Relaxed surfaces of CuRh2O4 (I41/amd)

Miller indices refer to the conventional cell with roughly a = 6.2 Å, c = 7.9 Å. A slab's termination, or an adsorbate's site, needn't be the most stable one. Unless it was free, the lattice is the bulk crystal's, which may come from another functional.

A (001) slab (12 Cu, 48 O and 24 Rh atoms, net moment 11.1 μB), relaxed in r2SCAN:
84
Lattice="8.7041 0 0 0 8.7041 0 0 0 26.407" pbc="T T F"
Cu 3.264 3.264 7.735
O 2.013 2.013 8.09
O 4.515 4.515 8.09
O 0.204 0.204 8.169
Rh 8.649 2.21 8.176
O 6.688 2.323 8.217
O 8.544 4.206 8.217
Rh 6.583 4.318 8.176
O 6.324 6.324 8.169
Rh 4.318 6.583 8.177
O 2.323 6.688 8.217
O 4.206 8.544 8.217
Rh 2.21 8.649 8.177
Cu 5.447 1.081 8.959
Cu 1.081 5.447 8.959
O 2.042 0.136 10.136
O 0.135 2.043 10.136
O 6.393 4.485 10.136
O 4.486 6.393 10.136
Rh 6.532 6.532 10.142
O 8.567 6.665 10.149
O 6.665 8.567 10.149
Rh 8.7 8.7 10.142
Rh 2.167 2.167 10.163
O 4.215 2.313 10.17
O 2.313 4.215 10.17
Rh 4.361 4.361 10.163
Cu 7.616 3.264 11.282
Cu 3.264 7.616 11.285
Rh 6.531 -0.001 12.175
O 4.496 0.142 12.179
O 6.389 2.036 12.194
Rh 4.353 2.177 12.191
O 2.315 2.314 12.193
O 4.214 4.214 12.193
Rh 2.175 4.352 12.191
O 0.139 4.493 12.194
O 2.032 6.386 12.179
Rh 8.701 6.529 12.175
O 6.671 6.671 12.204
O 8.562 8.561 12.204
Cu 1.078 1.088 13.204
Cu 5.45 5.44 13.204
Rh 4.353 -0.001 14.216
O 6.389 0.14 14.213
O 4.496 2.034 14.228
Rh 6.531 2.177 14.232
O 8.562 2.319 14.203
O 6.671 4.209 14.203
Rh 8.701 4.351 14.232
O 2.032 4.494 14.228
O 0.139 6.388 14.213
Rh 2.175 6.529 14.216
O 4.214 6.666 14.214
O 2.315 8.566 14.214
Cu 3.264 3.264 15.122
Cu 7.616 7.616 15.125
Rh 2.167 0.009 16.244
Rh 4.361 6.519 16.244
O 2.313 6.665 16.237
O 4.215 8.567 16.237
O 0.135 0.133 16.271
O 2.042 2.04 16.271
Rh 8.7 2.18 16.265
O 6.665 2.313 16.258
O 8.567 4.215 16.258
Rh 6.532 4.348 16.265
O 4.486 4.488 16.271
O 6.393 6.395 16.271
Cu 5.447 1.095 17.448
Cu 1.081 5.433 17.448
O 0.204 1.972 18.238
Rh 2.21 2.231 18.23
O 4.206 2.336 18.19
O 2.323 4.192 18.19
Rh 4.318 4.297 18.23
O 6.324 4.556 18.238
Rh 6.583 6.562 18.231
O 8.544 6.675 18.19
O 6.688 8.558 18.19
Rh 8.649 8.67 18.231
O 2.013 0.163 18.317
O 4.515 6.365 18.317
Cu 3.264 7.616 18.672

A (001) slab (6 Cu, 24 O and 12 Rh atoms, net moment 5.5 μB), relaxed in r2SCAN with the first 14 atoms held:
42
Lattice="6.1547 0 0 0 6.1547 0 0 0 25.4228" pbc="T T F"
Rh 3.077 0 11.214
O 1.739 1.539 11.192
O 4.416 1.539 11.192
Rh 3.077 3.077 11.214
O 1.739 4.616 11.235
O 4.416 4.616 11.235
Cu 0 4.616 12.219
O 0 0.201 13.204
O 3.077 0.201 13.246
Rh 1.539 1.539 13.225
Rh 4.616 1.539 13.225
O 0 2.877 13.204
O 3.077 2.877 13.246
Cu 3.077 4.616 14.23
Rh 0 0.046 7.226
Rh 0 3.031 7.226
O 1.252 4.616 7.202
O 4.902 4.616 7.202
O 1.319 1.539 7.26
O 4.835 1.539 7.26
Cu 3.077 1.539 7.969
O 0 3.27 9.183
O 3.077 3.272 9.186
Rh 1.546 4.616 9.179
Rh 4.609 4.616 9.179
O 0 5.962 9.183
O 3.077 5.96 9.186
Cu 0 1.539 10.283
O 1.343 1.539 15.243
O 4.812 1.539 15.243
Rh 0 3.087 15.255
O 1.343 4.616 15.3
O 4.812 4.616 15.3
Rh 0 6.145 15.255
Cu 3.077 1.539 16.456
O 3.077 3.301 17.209
O 3.077 5.931 17.209
O 0 3.305 17.328
Rh 1.61 4.616 17.263
Rh 4.545 4.616 17.263
O 0 5.928 17.328
Cu 0 1.539 17.688

A (101) slab (12 Cu, 48 O and 24 Rh atoms, net moment 10.9 μB), relaxed in r2SCAN:
84
Lattice="5.9262 0 0 0.4659 10.5197 0 0 0 29.0046" pbc="T T F"
Rh 5.404 6.253 7.391
O 1.317 6.103 7.742
O 5.245 4.308 8.274
Cu 2.078 7.657 8.259
Cu 4.957 2.414 8.365
O 3.807 6.702 8.507
O 3.462 1.329 8.601
O 2.277 3.956 8.608
O 5.391 9.323 8.608
O 2.428 9.408 8.613
O 0.596 1.423 8.698
Rh 0.834 4.964 9.48
Rh 2.107 2.277 9.641
Rh 3.756 4.92 9.556
Rh 5.289 7.564 9.593
Rh 0.966 10.212 9.625
Rh 3.919 10.197 9.62
O 5.24 5.829 10.613
O 1.964 0.567 10.747
O 3.628 3.222 10.674
O 0.857 8.44 10.688
O 0.787 3.407 10.805
O 2.29 5.611 10.777
O 4.929 0.366 10.863
O 4.036 8.562 10.866
Cu 5.202 2.256 11.439
Cu 2.445 7.503 11.465
Rh 2.323 4.004 12.026
Rh 5.52 9.239 12.068
Cu 5.422 5.716 12.611
Cu 2.192 0.457 12.692
O 2.409 2.372 13.261
O 3.807 4.669 13.251
O 5.612 7.607 13.282
O 1.081 9.904 13.29
O 5.378 2.134 13.42
O 1.044 4.781 13.416
O 2.646 7.394 13.441
O 4.233 10.02 13.457
Rh 5.26 0.405 14.502
Rh 0.928 3.046 14.489
Rh 3.895 3.046 14.485
Rh 2.53 5.665 14.502
Rh 1.164 8.284 14.52
Rh 4.131 8.283 14.516
O 0.827 1.309 15.547
O 2.414 3.935 15.563
O 4.015 6.548 15.589
O 5.608 9.195 15.585
O 3.979 1.425 15.715
O 5.374 3.723 15.723
O 2.651 8.957 15.744
O 1.252 6.66 15.754
Cu 2.402 0.353 16.313
Cu 5.564 5.613 16.394
Rh 5.466 2.091 16.937
Rh 2.737 7.325 16.978
Cu 2.615 3.827 17.54
Cu 5.784 9.073 17.565
O 5.591 0.444 18.142
O 1.024 2.767 18.139
O 2.77 5.718 18.228
O 4.273 7.922 18.2
O 2.63 0.242 18.258
O 4.203 2.889 18.317
O 1.432 8.107 18.33
O 5.746 5.5 18.391
Rh 1.141 1.132 19.384
Rh 4.094 1.117 19.379
Rh 5.697 3.765 19.411
Rh 1.304 6.409 19.449
Rh 2.953 9.052 19.364
Rh 4.226 6.366 19.525
O 4.464 9.906 20.307
O 2.632 1.921 20.392
O 5.595 2.006 20.397
O 2.783 7.373 20.396
O 1.598 10.001 20.404
O 1.253 4.628 20.497
Cu 6.029 8.915 20.64
Cu 2.982 3.672 20.745
O 5.741 7.021 20.731
O 3.743 5.227 21.262
Rh 5.582 5.076 21.614

A (103) slab (10 Cu, 40 O and 20 Rh atoms, net moment 9.3 μB), relaxed in r2SCAN with the first 20 atoms held:
70
Lattice="6.1547 0 0 3.0774 10.0703 0 0 0 25.9977" pbc="T T F"
Cu 1.539 2.812 11.165
O 1.539 4.799 11.372
O 4.616 4.816 11.412
O 6.355 9.65 11.453
O 9.032 9.65 11.453
Rh 7.693 8.248 12.087
O 2.877 6.846 12.721
O 6.355 6.846 12.721
O 1.539 1.61 12.762
O 4.616 1.627 12.801
Cu 4.616 3.615 13.009
Rh 3.077 0.392 13.316
Rh 6.155 0.392 13.316
Rh 7.693 5.427 13.316
Cu 4.616 7.239 13.623
O 4.616 9.227 13.831
O 2.877 4.008 13.911
O 6.355 4.008 13.911
O 7.693 9.244 13.87
Rh 1.539 2.606 14.545
O 4.616 2.789 7.748
O 1.539 2.884 7.832
O 3.305 8.115 7.872
O 5.927 8.115 7.872
Rh 4.616 9.565 7.88
Rh 3.06 1.702 8.352
Rh 6.172 1.702 8.352
Rh 4.616 6.701 8.368
Cu 1.539 4.644 8.528
Cu 7.693 8.348 8.564
O 4.616 0.399 8.863
O 3.289 5.212 8.984
O 5.943 5.212 8.984
O 1.539 0.723 9.269
Rh 4.616 3.799 9.595
O 3.291 2.39 10.211
O 5.941 2.39 10.211
O 4.616 7.246 10.276
O 7.693 7.261 10.296
Cu 4.616 9.227 10.745
Rh 4.616 0.994 10.825
Rh 3.081 6.036 10.852
Rh 6.151 6.036 10.852
O 2.89 1.202 15.17
O 6.342 1.202 15.17
O 4.616 6.07 15.245
O 7.693 6.061 15.245
Cu 7.693 8.045 15.431
Rh 3.086 4.843 15.783
Rh 6.146 4.843 15.783
Rh 4.616 9.894 15.806
Cu 4.616 1.564 16.201
O 1.539 3.618 16.289
O 4.616 3.618 16.33
O 3.264 8.507 16.452
O 5.968 8.507 16.452
Rh 4.616 7.083 17.052
O 3.286 5.671 17.64
O 5.946 5.671 17.64
O 4.616 0.402 17.68
O 1.539 0.506 17.743
Cu 1.539 2.566 18.021
Cu 7.693 6.319 18.081
Rh 3.029 9.317 18.237
Rh 6.203 9.317 18.237
Rh 4.616 4.023 18.278
O 3.18 3.001 18.732
O 6.052 3.001 18.732
O 7.693 8.108 18.73
O 4.616 8.171 18.74

A (102) slab (14 Cu, 56 O and 28 Rh atoms, net moment 12.9 μB), relaxed in r2SCAN with the first 34 atoms held:
98
Lattice="6.1547 0 0 0 14.7051 0 0 0 26.1247" pbc="T T F"
O 3.278 0.713 11.361
O 5.954 0.713 11.361
O 0.201 8.089 11.397
O 2.877 8.089 11.397
Rh 0 11.754 11.379
Rh 3.077 11.754 11.379
O 1.539 10.645 12.129
O 4.616 10.622 12.093
Cu 4.616 4.951 12.221
Rh 1.539 6.789 12.221
Cu 4.616 8.627 12.221
Rh 4.616 14.142 12.221
O 1.539 2.933 12.312
O 4.616 2.957 12.348
O 0.201 5.49 13.044
O 2.877 5.49 13.044
Rh 0 1.825 13.062
Rh 3.077 1.825 13.062
O 3.278 12.865 13.08
O 5.954 12.865 13.08
O 1.539 0.693 13.777
O 4.616 0.716 13.812
Rh 1.539 4.213 13.904
Cu 1.539 9.728 13.904
Rh 4.616 11.566 13.904
Cu 1.539 13.404 13.904
O 1.539 7.733 14.032
O 4.616 7.71 13.996
Rh 0 6.601 14.746
Rh 3.077 6.601 14.746
O 3.278 10.266 14.728
O 5.954 10.266 14.728
O 0.201 2.937 14.764
O 2.877 2.937 14.764
O 4.616 3.186 7.164
O 1.539 3.299 7.24
Cu 1.539 5.122 7.735
Rh 1.539 14.682 7.821
Rh 0.015 2.225 7.939
Rh 3.062 2.225 7.939
O 3.236 5.723 8.118
O 5.997 5.723 8.118
O 0.222 13.26 8.079
O 2.856 13.26 8.079
O 4.616 1.042 8.68
Cu 4.616 13.614 8.723
Rh 4.616 4.532 8.796
Rh 1.539 11.965 8.82
O 1.539 1.402 9.004
O 1.539 8.054 9.05
O 4.616 8.067 9.046
Cu 4.616 9.925 9.342
O 3.273 3.228 9.642
O 5.959 3.228 9.642
Rh 3.101 6.953 9.666
Rh 6.131 6.953 9.666
O 0.198 10.624 9.679
O 2.88 10.624 9.679
O 1.539 5.831 10.433
O 4.616 5.787 10.4
Rh 4.616 1.988 10.5
Rh 1.539 9.348 10.544
Cu 1.539 3.861 10.55
O 1.539 12.847 10.603
O 4.616 12.867 10.622
Cu 1.539 0.176 10.725
O 1.539 5.488 15.465
O 4.616 5.492 15.486
Rh 1.539 1.691 15.613
Rh 4.616 8.989 15.599
Cu 4.616 14.507 15.551
Cu 4.616 3.454 15.685
O 1.539 12.546 15.708
O 4.616 12.518 15.691
Rh 0.005 11.4 16.431
Rh 3.072 11.4 16.431
O 0.176 0.449 16.495
O 2.901 0.449 16.495
O 3.286 7.714 16.451
O 5.946 7.714 16.451
Cu 1.539 8.376 16.801
O 4.616 10.297 17.1
O 1.539 10.274 17.238
Rh 4.616 6.218 17.347
Rh 1.539 13.871 17.294
O 4.616 2.611 17.364
O 1.539 2.71 17.394
Cu 1.539 4.768 17.363
O 3.182 5.299 17.992
O 6.05 5.299 17.992
Rh 3.122 1.575 18.106
Rh 6.11 1.575 18.106
O 0.168 12.587 18.1
O 2.91 12.587 18.1
Cu 4.616 13.342 18.457
O 1.539 0.516 18.802
O 4.616 0.482 18.808
Rh 1.539 11.344 19.045
